Relaxed crystal structures

SnGe3Si4 (I-42m), relaxed in HSE06:
{"group": "I-42m", "cell": {"a": 5.666, "c": 11.316}, "sites": [["Sn", "2a", 0, 0, 0], ["Ge", "2b", 0, 0, 0.5], ["Ge", "4d", 0, 0.5, 0.25], ["Si", "8i", 0.2626, 0.2626, 0.1294]]}

SnGe4Si3 (I-42m), relaxed in HSE06:
{"group": "I-42m", "cell": {"a": 5.688, "c": 11.349}, "sites": [["Sn", "2a", 0, 0, 0], ["Si", "2b", 0, 0, 0.5], ["Si", "4d", 0, 0.5, 0.25], ["Ge", "8i", 0.2659, 0.2659, 0.1308]]}

SnGe4Si3 (I-42m), relaxed in r2SCAN:
{"group": "I-42m", "cell": {"a": 5.685, "c": 11.347}, "sites": [["Sn", "2a", 0, 0, 0], ["Si", "2b", 0, 0, 0.5], ["Si", "4d", 0, 0.5, 0.25], ["Ge", "8i", 0.2663, 0.2663, 0.1309]]}

SnGe5Si4 (I-4), relaxed in HSE06:
{"group": "I-4", "cell": {"a": 8.937, "c": 5.662}, "sites": [["Sn", "2a", 0, 0, 0], ["Si", "8g", 0.1954, 0.3999, -0.0013], ["Ge", "2c", 0, 0.5, 0.25], ["Ge", "8g", 0.2117, 0.8932, 0.2711]]}

SnGe4Si5 (I-4), relaxed in HSE06:
{"group": "I-4", "cell": {"a": 8.897, "c": 5.636}, "sites": [["Sn", "2a", 0, 0, 0], ["Si", "8g", 0.1928, 0.4012, 0.0033], ["Si", "2c", 0, 0.5, 0.25], ["Ge", "8g", 0.2128, 0.893, 0.271]]}

BeAl2SnAs4 (I-42m), relaxed in HSE06:
{"group": "I-42m", "cell": {"a": 5.642, "c": 11.323}, "sites": [["Sn", "2a", 0, 0, 0], ["Be", "2b", 0, 0, 0.5], ["Al", "4d", 0, 0.5, 0.25], ["As", "8i", 0.2761, 0.2761, 0.1242]]}

SnGe5Si4 (P1), relaxed in HSE06:
{"group": "P1", "cell": {"a": 6.924, "b": 6.928, "c": 5.662, "alpha": 114.08, "beta": 114.12, "gamma": 80.43}, "sites": [["Sn", "1a", 0, 0, 0], ["Ge", "1a", 0.1046, 0.3188, 0.941], ["Ge", "1a", 0.314, 0.8945, 0.3803], ["Ge", "1a", 0.5925, 0.7902, 0.1875], ["Ge", "1a", 0.6805, 0.1093, 0.1608], ["Ge", "1a", 0.8975, 0.6782, 0.522], ["Si", "1a", 0.2067, 0.5917, 0.4026], ["Si", "1a", 0.4033, 0.2083, 0.8024], ["Si", "1a", 0.4978, 0.4942, 0.7415], ["Si", "1a", 0.7913, 0.4038, 0.601]]}

SnGe5Si4 (P21), relaxed in HSE06:
{"group": "P2_1", "cell": {"a": 6.895, "b": 6.576, "c": 10.54, "beta": 109.11}, "sites": [["Sn", "2a", 0.2655, 0, 0.2], ["Si", "2a", 0.6643, -0.0008, 0.001], ["Si", "2a", 0.0706, -0.0016, 0.7928], ["Si", "2a", 0.4668, -0.0015, 0.6032], ["Si", "2a", 0.8676, -0.0032, 0.404], ["Ge", "2a", 0.2605, 0.3997, 0.1973], ["Ge", "2a", 0.3341, 0.8654, 0.9841], ["Ge", "2a", 0.9086, 0.8652, 0.2018], ["Ge", "2a", 0.55, 0.8652, 0.4158], ["Ge", "2a", 0.1361, 0.8676, 0.5969]]}
